Relaxed structures: Hf2InN

In Hf2InN, one Hf atom in 16 was replaced by Zr, Nb or W. All runs used one cell of 32 atoms, in which the atoms and the lattice relaxed.

Hf2InN (P63/mmc), relaxed in HSE06:
{"group": "P6_3/mmc", "cell": {"a": 3.23, "c": 14.837}, "sites": [["Hf", "4f", "1/3", "2/3", 0.5842], ["In", "2c", "1/3", "2/3", 0.25], ["N", "2a", 0, 0, 0]]}

Zr substituting for Hf in Hf2InN (P63/mmc), 1 in 16, relaxed in r2SCAN:
{"group": "P3m1", "cell": {"a": 6.468, "c": 14.822}, "sites": [["Hf", "1a", 0, 0, 0.9158], ["Hf", "1c", "2/3", "1/3", 0.0848], ["Hf", "1c", "2/3", "1/3", 0.4144], ["Hf", "3d", 0.1664, 0.3327, 0.4156], ["Hf", "3d", 0.1666, 0.3333, 0.0846], ["Hf", "3d", 0.5001, 0.0002, 0.9161], ["Hf", "3d", 0.5002, 0.0004, 0.5841], ["In", "1a", 0, 0, 0.25], ["In", "1c", "2/3", "1/3", 0.7501], ["In", "3d", 0.0008, 0.5004, 0.2499], ["In", "3d", 0.1676, 0.3352, 0.7507], ["N", "1b", "1/3", "2/3", 0.0001], ["N", "1b", "1/3", "2/3", 0.4997], ["N", "3d", 0.3333, 0.1666, 0.0003], ["N", "3d", 0.3379, 0.1689, 0.4986], ["Zr", "1a", 0, 0, 0.5856]]}

Zr substituting for Hf in Hf2InN (P63/mmc), 1 in 16, relaxed in PBEsol:
{"group": "P3m1", "cell": {"a": 6.427, "c": 14.719}, "sites": [["Hf", "1a", 0, 0, 0.9159], ["Hf", "1c", "2/3", "1/3", 0.0846], ["Hf", "1c", "2/3", "1/3", 0.4146], ["Hf", "3d", 0.1664, 0.3328, 0.4158], ["Hf", "3d", 0.1666, 0.3333, 0.0845], ["Hf", "3d", 0.5001, 0.0001, 0.9161], ["Hf", "3d", 0.5002, 0.0004, 0.584], ["In", "1a", 0, 0, 0.2501], ["In", "1c", "2/3", "1/3", 0.7501], ["In", "3d", 0.0007, 0.5004, 0.2499], ["In", "3d", 0.1674, 0.3348, 0.7505], ["N", "1b", "1/3", "2/3", 0.0002], ["N", "1b", "1/3", "2/3", 0.4998], ["N", "3d", 0.3333, 0.1667, 0.0003], ["N", "3d", 0.3372, 0.1686, 0.4988], ["Zr", "1a", 0, 0, 0.5852]]}

Zr substituting for Hf in Hf2InN (P63/mmc), 1 in 16, relaxed in HSE06:
{"group": "P3m1", "cell": {"a": 6.467, "c": 14.841}, "sites": [["Hf", "1a", 0, 0, 0.9161], ["Hf", "1c", "2/3", "1/3", 0.0845], ["Hf", "1c", "2/3", "1/3", 0.4149], ["Hf", "3d", 0.1664, 0.3327, 0.416], ["Hf", "3d", 0.1666, 0.3333, 0.0843], ["Hf", "3d", 0.5001, 0.0001, 0.9162], ["Hf", "3d", 0.5002, 0.0004, 0.5839], ["In", "1a", 0, 0, 0.25], ["In", "1c", "2/3", "1/3", 0.7501], ["In", "3d", 0.0007, 0.5004, 0.25], ["In", "3d", 0.1673, 0.3345, 0.7504], ["N", "1b", "1/3", "2/3", 0.0001], ["N", "1b", "1/3", "2/3", 0.4998], ["N", "3d", 0.3333, 0.1667, 0.0002], ["N", "3d", 0.3371, 0.1686, 0.4989], ["Zr", "1a", 0, 0, 0.5849]]}

Nb substituting for Hf in Hf2InN (P63/mmc), 1 in 16, relaxed in r2SCAN:
{"group": "P3m1", "cell": {"a": 6.443, "c": 14.813}, "sites": [["Hf", "1a", 0, 0, 0.9158], ["Hf", "1c", "2/3", "1/3", 0.0848], ["Hf", "1c", "2/3", "1/3", 0.4154], ["Hf", "3d", 0.1657, 0.3314, 0.4168], ["Hf", "3d", 0.1666, 0.3332, 0.0847], ["Hf", "3d", 0.5, 0, 0.9149], ["Hf", "3d", 0.5003, 0.0006, 0.5851], ["In", "1a", 0, 0, 0.2506], ["In", "1c", "2/3", "1/3", 0.7506], ["In", "3d", 0.0012, 0.5006, 0.2504], ["In", "3d", 0.1651, 0.3303, 0.7487], ["N", "1b", "1/3", "2/3", 0.0001], ["N", "1b", "1/3", "2/3", 0.5007], ["N", "3d", 0.3339, 0.1669, 0.9999], ["N", "3d", 0.3376, 0.1688, 0.4992], ["Nb", "1a", 0, 0, 0.5834]]}

Nb substituting for Hf in Hf2InN (P63/mmc), 1 in 16, relaxed in PBEsol:
{"group": "P3m1", "cell": {"a": 6.404, "c": 14.702}, "sites": [["Hf", "1a", 0, 0, 0.9157], ["Hf", "1c", "2/3", "1/3", 0.0846], ["Hf", "1c", "2/3", "1/3", 0.4158], ["Hf", "3d", 0, 0.5, 0.9149], ["Hf", "3d", 0.1659, 0.3318, 0.4168], ["Hf", "3d", 0.1667, 0.3333, 0.0846], ["Hf", "3d", 0.5002, 0.0004, 0.585], ["In", "1a", 0, 0, 0.2505], ["In", "1c", "2/3", "1/3", 0.7505], ["In", "3d", 0.0011, 0.5005, 0.2505], ["In", "3d", 0.165, 0.3299, 0.7485], ["N", "1b", "1/3", "2/3", 0.5006], ["N", "1b", "1/3", "2/3", 0.9999], ["N", "3d", 0.3338, 0.1669, 0.9999], ["N", "3d", 0.3361, 0.1681, 0.4998], ["Nb", "1a", 0, 0, 0.5825]]}

Nb substituting for Hf in Hf2InN (P63/mmc), 1 in 16, relaxed in HSE06:
{"group": "P3m1", "cell": {"a": 6.443, "c": 14.823}, "sites": [["Hf", "1a", 0, 0, 0.9161], ["Hf", "1c", "2/3", "1/3", 0.0844], ["Hf", "1c", "2/3", "1/3", 0.416], ["Hf", "3d", 0.1656, 0.3313, 0.4172], ["Hf", "3d", 0.1666, 0.3332, 0.0844], ["Hf", "3d", 0.5, 0.0001, 0.915], ["Hf", "3d", 0.5003, 0.0005, 0.5849], ["In", "1a", 0, 0, 0.2506], ["In", "1c", "2/3", "1/3", 0.7506], ["In", "3d", 0.0011, 0.5006, 0.2505], ["In", "3d", 0.1649, 0.3298, 0.7483], ["N", "1b", "1/3", "2/3", 0], ["N", "1b", "1/3", "2/3", 0.5007], ["N", "3d", 0.3339, 0.1669, 0.9998], ["N", "3d", 0.337, 0.1685, 0.4995], ["Nb", "1a", 0, 0, 0.5824]]}

W substituting for Hf in Hf2InN (P63/mmc), 1 in 16, relaxed in r2SCAN:
{"group": "P3m1", "cell": {"a": 6.425, "c": 14.8}, "sites": [["Hf", "1a", 0, 0, 0.9156], ["Hf", "1c", "2/3", "1/3", 0.0849], ["Hf", "1c", "2/3", "1/3", 0.4151], ["Hf", "3d", 0.0002, 0.5001, 0.9138], ["Hf", "3d", 0.1652, 0.3304, 0.4173], ["Hf", "3d", 0.1666, 0.3332, 0.0846], ["Hf", "3d", 0.5003, 0.0006, 0.5852], ["In", "1a", 0, 0, 0.2509], ["In", "1c", "2/3", "1/3", 0.7505], ["In", "3d", 0.0014, 0.5007, 0.2508], ["In", "3d", 0.1636, 0.3271, 0.7473], ["N", "1b", "1/3", "2/3", 0.0003], ["N", "1b", "1/3", "2/3", 0.5016], ["N", "3d", 0.3346, 0.1673, 0.9995], ["N", "3d", 0.3359, 0.168, 0.5002], ["W", "1a", 0, 0, 0.5845]]}

W substituting for Hf in Hf2InN (P63/mmc), 1 in 16, relaxed in PBEsol:
{"group": "P3m1", "cell": {"a": 6.388, "c": 14.685}, "sites": [["Hf", "1a", 0, 0, 0.9155], ["Hf", "1c", "2/3", "1/3", 0.0847], ["Hf", "1c", "2/3", "1/3", 0.416], ["Hf", "3d", 0.0002, 0.5001, 0.9138], ["Hf", "3d", 0.1656, 0.3312, 0.4174], ["Hf", "3d", 0.1667, 0.3334, 0.0845], ["Hf", "3d", 0.5001, 0.0001, 0.5853], ["In", "1a", 0, 0, 0.2509], ["In", "1c", "2/3", "1/3", 0.7503], ["In", "3d", 0.0012, 0.5006, 0.2509], ["In", "3d", 0.1633, 0.3267, 0.7473], ["N", "1b", "1/3", "2/3", 0.5011], ["N", "1b", "1/3", "2/3", 0.9999], ["N", "3d", 0.3344, 0.1672, 0.9995], ["N", "3d", 0.3345, 0.1672, 0.5009], ["W", "1a", 0, 0, 0.5828]]}

W substituting for Hf in Hf2InN (P63/mmc), 1 in 16, relaxed in HSE06:
{"group": "P3m1", "cell": {"a": 6.425, "c": 14.81}, "sites": [["Hf", "1a", 0, 0, 0.9159], ["Hf", "1c", "2/3", "1/3", 0.0847], ["Hf", "1c", "2/3", "1/3", 0.4156], ["Hf", "3d", 0.0001, 0.5001, 0.914], ["Hf", "3d", 0.1651, 0.3303, 0.4179], ["Hf", "3d", 0.1666, 0.3332, 0.0844], ["Hf", "3d", 0.5003, 0.0005, 0.5849], ["In", "1a", 0, 0, 0.2511], ["In", "1c", "2/3", "1/3", 0.7506], ["In", "3d", 0.0015, 0.5007, 0.2509], ["In", "3d", 0.1634, 0.3268, 0.747], ["N", "1b", "1/3", "2/3", 0.0004], ["N", "1b", "1/3", "2/3", 0.5016], ["N", "3d", 0.3346, 0.1673, 0.9995], ["N", "3d", 0.336, 0.168, 0.5003], ["W", "1a", 0, 0, 0.5837]]}
